Relaxed point defects in MgBe2S3 (Cc)

Each is one defect in a periodic cell, named by the atoms that it adds and removes. Nearby atoms may have rearranged, and its site needn't be the most stable one. Unless it was free, the lattice is the bulk crystal's, which may come from another functional.

Te in place of one S atom (Be16Mg8S23Te, charge +2), loosely relaxed in r2SCAN:
48
Lattice="-5.0787 5.4885 5.8917 -5.0787 -5.4885 5.8917 7.4506 5.4885 5.8854" pbc="T T T"
Mg -0.836 -1.048 2.88
S -1.235 1.399 3.526
Te 1.034 2.325 3.766
Be -1.921 4.532 5.833
Mg -5.07 -4.516 5.935
Mg -1.87 1.011 5.889
Be 4.323 4.536 5.894
Be 1.191 2.638 6.218
S -3.031 -1.069 6.334
S 0.064 4.351 6.505
S -3.093 2.929 6.6
S 3.203 2.938 6.72
S 0.352 0.808 6.78
Be -6.426 -2.303 8.442
Be 2.908 6.383 8.645
Mg -2.89 -0.732 8.666
Be -2.706 6.085 8.661
Be -6.07 0.994 8.775
Be -2.932 2.735 8.771
Be 3.347 2.816 8.829
Be 0.22 0.855 8.89
Mg 0.176 4.446 8.892
S -4.09 1.137 9.42
S -0.842 6.573 9.41
S 2.215 1.162 9.455
S -6.976 -0.763 9.573
S -0.969 2.457 9.584
S -7.19 2.593 9.592
S -3.676 4.489 9.607
S 2.507 4.642 9.579
S 2.207 8.037 9.58
S -0.701 -0.95 9.65
Be -7.007 2.668 11.728
Be -0.839 2.69 11.686
Be 2.395 4.679 11.696
Be 2.35 8.161 11.74
Mg -3.897 0.934 11.793
Be -3.855 4.527 11.774
Mg -0.776 6.438 11.801
S 1.197 3.038 12.342
S 1.262 9.865 12.309
S -1.874 4.361 12.351
S -7.826 0.836 12.491
S -5.031 2.933 12.542
S 1.519 6.407 12.541
S -1.564 0.886 12.599
Be -4.919 2.81 14.668
Mg -1.837 4.592 14.725

Te in place of one S atom (Be16Mg8S23Te, charge +4), relaxed in r2SCAN:
48
Lattice="-5.0787 5.4885 5.8917 -5.0787 -5.4885 5.8917 7.4506 5.4885 5.8854" pbc="T T T"
Mg -0.874 -0.82 2.834
S -2.021 1.2 3.446
S 1.126 2.516 3.826
Be -1.657 4.139 5.621
Be -1.838 -2.472 5.659
Be -4.798 -0.76 5.813
Mg -1.847 1.141 5.821
Be 4.256 4.321 5.925
Be 1.255 2.632 5.999
Te -3.771 -4.154 6.214
S -2.855 -0.89 6.44
S 0.127 4.307 6.513
S -3.086 3.094 6.593
S -5.623 -2.633 6.696
S 0.405 0.842 6.749
S 3.193 2.787 6.765
Be -0.271 0.765 8.628
Be -2.942 2.86 8.729
Mg -2.93 -0.977 8.819
Be -5.875 0.986 8.756
Be 3.411 6.439 8.817
Be -5.882 -2.712 8.859
Be 3.567 2.884 8.88
Mg 0.345 4.516 8.891
S -0.878 6.549 9.345
S -3.906 1.149 9.369
Be -2.855 6.342 9.4
S -6.732 -0.874 9.532
S -6.969 2.643 9.508
S -0.641 -0.947 9.644
S -0.853 2.507 9.593
S 2.636 4.62 9.604
S 2.192 7.988 9.55
S -3.738 4.564 9.692
S 2.713 1.126 9.854
Mg 0.687 0.957 11.297
Be -1.46 2.616 11.56
Mg -3.983 0.899 11.73
Be 2.329 8.155 11.661
Be -3.881 4.506 11.836
Mg -0.64 6.401 11.76
S 1.178 9.794 12.289
S -1.838 4.364 12.411
S -1.62 0.83 12.519
S -5.041 2.897 12.542
S 1.622 6.356 12.532
Be -4.862 2.777 14.659
Mg -1.612 4.409 14.819

Te in place of one S atom (Be16Mg8S23Te, charge -2), loosely relaxed in r2SCAN:
48
Lattice="-5.0787 5.4885 5.8917 -5.0787 -5.4885 5.8917 7.4506 5.4885 5.8854" pbc="T T T"
Mg -0.934 -0.874 2.98
S -2.109 1.138 3.61
Te 1.135 2.688 3.581
Be -1.925 4.529 5.795
Mg -5.001 -4.466 5.85
Be 4.406 4.594 5.887
Be 1.308 2.699 5.978
Mg -1.894 0.913 6.141
S -3.135 -1.227 6.259
S 0.08 4.341 6.478
S 0.509 0.889 6.581
S -3.117 2.978 6.58
S 3.297 2.987 6.699
Be -0.574 0.78 8.419
Mg -2.673 -0.554 8.533
Be -6.24 -2.648 8.729
Be -2.931 2.71 8.738
Be -2.741 6.268 8.7
Be -6.052 0.919 8.78
Be 3.411 2.816 8.843
Be 3.377 6.42 8.828
Mg 0.22 4.388 8.854
S 2.292 1.218 9.411
S -0.788 6.522 9.372
S -4.124 1.145 9.458
S -7.112 2.579 9.548
S -6.973 -0.862 9.56
S -0.992 2.482 9.592
S -3.709 4.57 9.557
S 2.49 4.619 9.554
S 2.218 8.047 9.575
S -0.55 -0.951 9.689
Be -7.025 2.649 11.681
Be -0.794 2.653 11.719
Be 2.344 4.537 11.671
Be -3.811 4.592 11.696
Be 2.361 8.199 11.726
Mg -3.927 0.953 11.819
Mg -0.783 6.451 11.765
S -1.841 4.354 12.344
S 1.333 9.927 12.375
S -7.775 0.833 12.483
S 1.167 2.937 12.485
S -5.024 2.996 12.534
S 1.527 6.373 12.517
S -1.615 0.883 12.568
Be -4.869 2.812 14.706
Mg -1.841 4.628 14.737

Te in place of one S atom (Be16Mg8S23Te, charge -1, atomic moments summing to 0.2 μB), loosely relaxed in r2SCAN:
48
Lattice="-5.0787 5.4885 5.8917 -5.0787 -5.4885 5.8917 7.4506 5.4885 5.8854" pbc="T T T"
Mg -0.959 -0.931 2.961
S -2.111 1.129 3.531
Te 1.115 2.685 3.605
Be -1.935 4.544 5.799
Mg -5.049 -4.496 5.898
Be 4.369 4.579 5.883
Mg -1.921 0.965 5.976
Be 1.241 2.688 5.998
S -3.082 -1.16 6.296
S 0.059 4.357 6.488
S 0.41 0.87 6.649
S -3.117 2.97 6.587
S 3.24 2.966 6.688
Mg -2.671 -0.57 8.585
Be -6.245 -2.633 8.699
Be -2.946 2.745 8.736
Be -2.767 6.276 8.698
Be -6.061 0.916 8.773
Be 0.189 0.883 8.771
Be 3.358 2.83 8.811
Be 3.362 6.396 8.79
Mg 0.199 4.452 8.863
S -4.108 1.157 9.425
S 2.22 1.156 9.403
S -0.823 6.56 9.375
S -6.971 -0.859 9.56
S -0.543 -0.916 9.65
S -7.178 2.546 9.551
S -0.96 2.486 9.574
S -3.726 4.571 9.562
S 2.481 4.605 9.565
S 2.207 8.016 9.563
Be -7.034 2.653 11.69
Be -0.805 2.666 11.708
Be -3.837 4.577 11.709
Be 2.365 4.558 11.687
Be 2.351 8.176 11.715
Mg -3.933 0.942 11.79
Mg -0.778 6.452 11.763
S -1.862 4.367 12.332
S 1.297 9.888 12.355
S -7.814 0.844 12.482
S -1.627 0.878 12.541
S -5.028 2.971 12.521
S 1.171 2.956 12.465
S 1.523 6.371 12.515
Be -4.863 2.801 14.68
Mg -1.81 4.554 14.719

Te in place of one S atom (Be16Mg8S23Te, charge +3, atomic moments summing to 0.7 μB), loosely relaxed in r2SCAN:
48
Lattice="-5.0787 5.4885 5.8917 -5.0787 -5.4885 5.8917 7.4506 5.4885 5.8854" pbc="T T T"
Mg -0.953 -0.937 2.935
S -2.015 1.171 3.45
S 1.108 2.605 3.846
Be -1.693 4.151 5.609
Be -1.855 -2.527 5.729
Be -4.791 -0.785 5.807
Mg -1.816 1.149 5.838
Be 4.305 4.352 5.859
Be 1.261 2.641 5.984
S -2.845 -0.875 6.421
S 0.109 4.341 6.493
S -3.091 3.073 6.595
Te -3.527 -4.157 6.678
S -5.524 -2.662 6.747
S 0.417 0.858 6.679
S 3.204 2.848 6.704
Be 0.28 0.849 8.742
Be -2.93 2.847 8.746
Mg -2.851 -0.905 8.815
Be -5.948 0.957 8.77
Be 3.417 6.429 8.805
Be -5.901 -2.694 8.884
Be 3.395 2.805 8.851
Mg 0.276 4.534 8.892
Be -2.962 6.381 9.215
S -0.932 6.58 9.332
S -3.968 1.154 9.365
S -6.816 -0.889 9.519
S 2.291 1.098 9.473
S -0.888 2.507 9.537
S -0.58 -0.909 9.625
S -7.131 2.54 9.562
S 2.588 4.613 9.588
S 2.197 7.975 9.553
S -3.768 4.56 9.686
Mg 0.91 0.931 11.439
Be -1.391 2.617 11.503
Mg -3.938 0.917 11.734
Mg -0.692 6.41 11.744
Be 2.339 8.12 11.669
Be -3.855 4.532 11.809
S -1.817 4.344 12.382
S 1.213 9.741 12.354
S -1.552 0.843 12.497
S -5.011 2.913 12.541
S 1.589 6.323 12.526
Be -4.873 2.791 14.672
Mg -1.719 4.477 14.8

Te in place of one S atom (Be16Mg8S23Te, charge +1, atomic moments summing to 0.7 μB), relaxed in r2SCAN:
48
Lattice="-5.0787 5.4885 5.8917 -5.0787 -5.4885 5.8917 7.4506 5.4885 5.8854" pbc="T T T"
Mg -0.959 -0.951 2.908
S -2.062 1.12 3.459
S 1.004 2.573 3.734
Be -1.83 -2.572 5.763
Mg -1.895 0.981 5.841
Be -1.815 4.353 5.762
Be 4.32 4.547 5.838
Be 1.205 2.669 5.888
S -3.03 -1.038 6.429
S 0.136 4.347 6.449
S -3.072 2.901 6.623
S 3.197 2.934 6.623
S 0.371 0.886 6.654
Be -6.069 -2.679 8.751
Mg -2.908 -0.948 8.817
Be -6.006 0.915 8.782
Be 0.237 0.913 8.784
Be -2.912 2.79 8.781
Be 3.344 2.825 8.785
Mg 0.226 4.494 8.832
Be 3.377 6.395 8.764
Be -2.981 6.411 9.13
S -0.919 6.605 9.325
S -4.02 1.121 9.391
S 2.263 1.109 9.355
S -7.171 2.547 9.547
S -6.867 -0.907 9.556
S -0.623 -0.882 9.592
S -0.918 2.52 9.573
S -3.77 4.571 9.639
S 2.517 4.605 9.576
S 2.204 7.997 9.557
Mg 2.007 0.943 11.706
Be -0.79 2.686 11.724
Be 2.418 4.589 11.705
Be 2.374 8.119 11.701
Mg -3.882 0.968 11.769
Be -3.832 4.588 11.786
Mg -0.733 6.452 11.766
S -1.838 4.388 12.327
S 1.235 9.772 12.323
Te -7.868 0.899 12.484
S -1.586 0.878 12.524
S -4.968 2.995 12.525
S 1.218 3.012 12.502
S 1.543 6.361 12.523
Be -4.873 2.847 14.672
Mg -1.723 4.497 14.719

Te in place of one S atom (Be32Mg16S47Te), relaxed in r2SCAN:
96
Lattice="3.8927 0 -11.7803 -12.5292 0 0.0063 -6.2646 10.9771 0.0032" pbc="T T T"
Mg -8.629 0.975 -11.766
Mg -2.395 0.961 -11.768
S -6.582 4.399 -11.308
S -0.353 4.368 -11.227
S -9.731 9.834 -11.236
S -3.468 9.865 -11.226
S -6.308 0.836 -11.065
S -9.813 2.971 -11.088
S -0.095 0.884 -11.024
S -3.512 2.965 -11.028
S -9.474 6.365 -11.018
S -3.216 6.377 -11.015
S -12.902 8.432 -11.032
S -6.635 8.457 -11.034
Be -6.323 0.749 -8.957
Be -9.819 2.865 -8.965
Mg -6.34 4.76 -8.959
Be -0.217 0.907 -8.883
Be -3.352 2.808 -8.877
Be -9.599 6.402 -8.877
Be -3.302 6.415 -8.865
Be -12.753 8.281 -8.876
Be -6.492 8.34 -8.874
Mg -9.573 9.955 -8.851
Mg -0.268 4.524 -8.841
Mg -3.343 10.023 -8.843
S -4.371 1.061 -8.296
S 1.767 1.114 -8.303
S -1.315 6.609 -8.279
S -7.6 6.674 -8.268
S -1.356 2.524 -8.085
Te -7.583 2.578 -8.11
S -10.517 4.639 -8.063
S -4.128 4.618 -8.055
S -10.752 8.011 -8.087
S -4.478 8.024 -8.094
S -13.567 10.045 -8.07
S -7.311 10.105 -8.063
Mg -10.572 0.979 -5.903
Mg -4.327 0.967 -5.9
Be -1.201 2.662 -5.929
Be -10.573 4.576 -5.912
Be -4.285 4.583 -5.909
Mg -7.456 6.448 -5.882
Mg -13.72 6.456 -5.886
Be -10.594 8.16 -5.931
Be -4.335 8.164 -5.934
Be -13.681 10.06 -5.917
Be -7.416 10.073 -5.926
Be -7.451 2.69 -5.714
S -8.578 4.396 -5.259
S -2.278 4.368 -5.331
S -11.679 9.859 -5.328
S -5.408 9.87 -5.339
S -8.577 8.456 -5.153
S -8.298 0.861 -5.069
S -2.029 0.883 -5.123
S -11.719 2.953 -5.142
S -5.423 2.962 -5.086
S -11.427 6.379 -5.125
S -5.159 6.377 -5.124
S -14.85 8.445 -5.14
Be -2.132 0.917 -2.983
Be -11.571 2.815 -2.986
Be -5.299 2.819 -2.955
Be -11.531 6.408 -2.992
Be -5.268 6.402 -2.98
Be -14.703 8.292 -2.989
Be -8.432 8.327 -3.002
Mg -5.295 10.016 -2.952
Be -8.398 0.882 -2.95
Mg -8.45 4.533 -2.886
Mg -2.162 4.513 -2.948
Mg -11.559 10.012 -2.939
S -6.39 1.114 -2.369
S -0.129 1.122 -2.386
S -9.527 6.64 -2.411
S -3.26 6.594 -2.393
S -9.559 2.507 -2.199
S -3.299 2.529 -2.201
S -12.393 4.611 -2.197
S -6.139 4.61 -2.167
S -12.69 8.014 -2.203
S -6.424 8.023 -2.203
S -15.528 10.063 -2.181
S -9.261 10.1 -2.182
Be -9.401 2.659 -0.051
Be -3.173 2.668 -0.068
Be -12.505 4.586 -0.058
Be -15.622 10.024 -0.061
Be -6.246 4.581 -0.032
Mg -15.666 6.444 -0.002
Mg -9.382 6.498 -0.046
Be -12.536 8.145 -0.049
Be -6.277 8.163 -0.044
Be -9.368 10.074 -0.041
